Relaxed structures: W(110) on Sc2O3(110) (bixbyite structure)

The metal film is strained to fit the substrate, and the learned potential PET-MAD placed it. DFT then relaxed the substrate's upper half and the film's two nearest planes, with the rest of the film rigid.

The substrate's slab alone (48 O and 32 Sc atoms), relaxed in r2SCAN+rVV10:
80
Lattice="-2.8328 8.0123 0 -8.4983 0 0 0 0 32.2593" pbc="T T F"
O -3.142 1.201 5.5
O -3.72 6.732 5.508
Sc -7.443 5.086 5.617
O -8.065 7.026 5.58
O -6.386 3.327 5.669
Sc -4.467 2.662 5.793
O -9.337 4.728 5.83
Sc -10.151 6.725 5.796
O -7.642 0.672 5.874
Sc -1.221 0.722 5.96
O -3.653 3.979 7
Sc -6.903 7.855 7.01
Sc -7.137 2.012 7.245
O -6.36 5.746 7.156
O -9.188 2.316 7.304
Sc -4.261 5.977 7.326
O -5.024 1.665 7.42
Sc -1.625 4.112 7.621
O -2.196 6.198 7.683
O -4.843 7.965 7.674
O -7.681 0.731 8.933
Sc -4.477 3.147 8.887
O -7.677 7.304 8.915
O -6.605 3.238 8.996
Sc -1.202 1.279 9.107
Sc -6.884 5.287 9.134
O -8.908 4.862 9.195
O -2.437 3.002 9.269
O -4.722 5.174 9.267
Sc -9.705 6.878 9.362
O -2.162 0.096 10.507
Sc -6.889 1.864 10.559
O -4.737 2.042 10.587
Sc -1.422 4.009 10.836
O -2.42 5.863 10.77
Sc -7.082 8.01 10.808
O -8.91 2.149 10.91
O -6.601 5.97 11.083
Sc -4.452 6.153 11.085
O -9.168 7.912 11.157
Sc -1.623 1.147 12.319
O -6.604 2.821 12.402
O -8.908 4.99 12.41
O -2.429 3.139 12.473
Sc -4.459 2.721 12.59
Sc -10.119 6.715 12.57
O -3.655 0.722 12.72
O -4.739 4.774 12.662
O -3.655 7.283 12.732
Sc -6.884 4.873 12.848
O -0.678 1.776 14.045
O -9.3 7.995 13.977
Sc -9.713 3.849 14.051
Sc -7.085 2.002 14.259
Sc -4.259 6.008 14.293
O -6.333 6.34 14.259
O -2.172 5.66 14.366
Sc -4.47 0.152 14.513
O -5.009 2.231 14.574
O -7.677 4.009 14.651
Sc -10.151 7.106 15.805
O -2.044 3.248 15.867
O -4.857 4.715 15.919
O -3.761 7.242 15.9
O -7.569 1.198 16.133
Sc -1.217 1.267 16.063
Sc -6.862 5.294 16.142
O -3.283 0.88 16.156
O -8.081 7.011 16.218
Sc -4.114 2.84 16.459
O -7.792 4.085 17.477
Sc -4.012 5.781 17.463
O -10.416 5.99 17.459
Sc -1.465 3.984 17.646
Sc -7.094 7.987 17.61
O -5.344 1.708 17.816
Sc -7.347 2.216 17.805
O -5.894 6.429 17.837
O -0.845 1.958 17.983
O -3.442 3.921 18.064

The strained film alone (36 W atoms), relaxed in r2SCAN+rVV10:
36
Lattice="-2.8328 8.0123 0 -8.4983 0 0 0 0 32.2593" pbc="T T F"
W -7.156 0.597 20.44
W -1.805 1.488 20.44
W -4.953 2.378 20.44
W -8.1 3.268 20.44
W -2.75 4.159 20.44
W -5.897 5.049 20.44
W -9.045 5.939 20.44
W -3.694 6.829 20.44
W -6.841 7.72 20.44
W -5.581 0.151 22.52
W -8.729 1.042 22.52
W -3.378 1.932 22.52
W -6.526 2.822 22.52
W -9.673 3.712 22.52
W -4.322 4.603 22.52
W -7.47 5.493 22.52
W -10.617 6.383 22.52
W -5.266 7.273 22.52
W -7.155 0.596 24.712
W -1.804 1.487 24.712
W -4.952 2.377 24.712
W -8.099 3.267 24.712
W -2.748 4.157 24.712
W -5.896 5.048 24.712
W -9.043 5.938 24.712
W -3.693 6.828 24.712
W -6.84 7.718 24.712
W -5.581 0.151 26.948
W -8.729 1.041 26.948
W -3.378 1.932 26.948
W -6.526 2.822 26.948
W -9.673 3.712 26.948
W -4.322 4.602 26.948
W -7.47 5.493 26.948
W -10.617 6.383 26.948
W -5.267 7.273 26.948
